Relaxed surfaces of FeMoP (P4/nmm)

Miller indices refer to the conventional cell with roughly a = 3.5 Å, c = 5.9 Å. A slab's termination, or an adsorbate's site, needn't be the most stable one. Unless it was free, the lattice is the bulk crystal's, which may come from another functional.

A (111) slab (16 Fe, 16 Mo and 16 P atoms), relaxed in RPBE with the first 24 atoms held:
48
Lattice="5.0504 0 0 0 12.847 0 0 0 22.7903" pbc="T T F"
P 2.525 6.194 9.612
P 0 12.618 9.612
Mo 2.525 0.444 9.9
Mo 0 6.867 9.9
Fe 1.263 4.438 10.234
Fe 3.788 4.438 10.234
Fe 1.263 10.862 10.234
Fe 3.788 10.862 10.234
Mo 0 2.009 10.569
Mo 2.525 8.432 10.569
P 2.525 2.682 10.857
P 0 9.105 10.857
P 0 5.202 11.934
P 2.525 11.625 11.934
Mo 2.525 5.875 12.222
Mo 0 12.298 12.222
Fe 1.263 3.445 12.556
Fe 3.788 3.445 12.556
Fe 1.263 9.869 12.556
Fe 3.788 9.869 12.556
Mo 2.525 1.016 12.891
Mo 0 7.44 12.891
P 0 1.689 13.178
P 2.525 8.113 13.178
P 2.525 0.869 7.372
P 0 7.293 7.372
Mo 0 1.355 7.874
Fe 1.297 5.443 7.922
Fe 3.753 5.443 7.922
Mo 2.525 7.778 7.874
Fe 1.228 11.867 7.922
Fe 3.823 11.867 7.922
Mo 2.525 3.17 8.357
P 0 3.715 8.413
Mo 0 9.594 8.357
P 2.525 10.138 8.413
P 2.525 4.169 14.377
Mo 0 4.713 14.434
P 0 10.592 14.377
Mo 2.525 11.137 14.434
Mo 0 0.105 14.916
Fe 1.228 2.44 14.868
Fe 3.823 2.44 14.868
Mo 2.525 6.529 14.916
Fe 1.297 8.864 14.868
Fe 3.753 8.864 14.868
P 2.525 0.591 15.418
P 0 7.014 15.418

A (111) slab with N added as an adsorbate (16 Fe, 16 Mo, 1 N and 16 P atoms), relaxed in RPBE with the first 26 atoms held:
49
Lattice="5.0504 0 0 0 12.847 0 0 0 22.7903" pbc="T T F"
P 2.525 0.869 6.122
P 0 7.293 6.122
Mo 0 1.355 6.624
Mo 2.525 7.778 6.624
Fe 1.297 5.443 6.672
Fe 3.753 5.443 6.672
Fe 1.228 11.867 6.672
Fe 3.823 11.867 6.672
Mo 2.525 3.17 7.107
Mo 0 9.594 7.107
P 0 3.715 7.163
P 2.525 10.138 7.163
P 2.525 6.194 8.362
P 0 12.618 8.362
Mo 2.525 0.444 8.65
Mo 0 6.867 8.65
Fe 1.263 4.438 8.984
Fe 3.788 4.438 8.984
Fe 1.263 10.862 8.984
Fe 3.788 10.862 8.984
Mo 0 2.009 9.319
Mo 2.525 8.432 9.319
P 2.525 2.682 9.607
P 0 9.105 9.607
P 0 5.202 10.684
P 2.525 11.625 10.684
Mo 0 12.374 10.908
Mo 2.525 5.93 11.015
Fe 1.29 3.462 11.331
Fe 3.761 3.461 11.331
Fe 1.241 9.918 11.336
Fe 3.81 9.919 11.336
Mo 2.526 0.996 11.712
Mo 0 7.419 11.673
P 0 1.797 11.867
P 2.526 8.268 11.906
P 0.001 10.641 13.077
P 2.526 4.158 13.177
Mo 0.001 4.737 13.193
Mo 2.526 11.136 13.383
Mo 0.001 0.152 13.546
Mo 2.526 6.535 13.523
Fe 1.216 2.457 13.643
Fe 3.836 2.457 13.643
Fe 1.277 8.908 13.711
Fe 3.776 8.907 13.711
P 2.526 0.628 14.194
P 0.001 7.021 14.19
N 2.526 9.711 14.756

A (111) slab (16 Fe, 16 Mo and 16 P atoms), relaxed in RPBE with the first 26 atoms held:
48
Lattice="5.0504 0 0 0 12.847 0 0 0 22.7903" pbc="T T F"
P 2.525 0.869 6.122
P 0 7.293 6.122
Mo 0 1.355 6.624
Mo 2.525 7.778 6.624
Fe 1.297 5.443 6.672
Fe 3.753 5.443 6.672
Fe 1.228 11.867 6.672
Fe 3.823 11.867 6.672
Mo 2.525 3.17 7.107
Mo 0 9.594 7.107
P 0 3.715 7.163
P 2.525 10.138 7.163
P 2.525 6.194 8.362
P 0 12.618 8.362
Mo 2.525 0.444 8.65
Mo 0 6.867 8.65
Fe 1.263 4.438 8.984
Fe 3.788 4.438 8.984
Fe 1.263 10.862 8.984
Fe 3.788 10.862 8.984
Mo 0 2.009 9.319
Mo 2.525 8.432 9.319
P 2.525 2.682 9.607
P 0 9.105 9.607
P 0 5.202 10.684
P 2.525 11.625 10.684
Mo 2.525 5.926 10.965
Mo 0 12.35 10.966
Fe 1.289 3.473 11.333
Fe 3.761 3.472 11.333
Fe 1.236 9.895 11.333
Fe 3.815 9.896 11.333
Mo 2.526 1.019 11.706
Mo 0 7.442 11.707
P 0 1.805 11.873
P 2.526 8.227 11.872
P 2.526 4.185 13.167
Mo 0.001 4.733 13.204
P 0.001 10.608 13.168
Mo 2.526 11.157 13.204
Mo 0.001 0.152 13.567
Fe 1.224 2.462 13.634
Fe 3.828 2.462 13.634
Mo 2.526 6.575 13.567
Fe 1.304 8.886 13.634
Fe 3.749 8.885 13.634
P 2.526 0.616 14.18
P 0.001 7.039 14.18
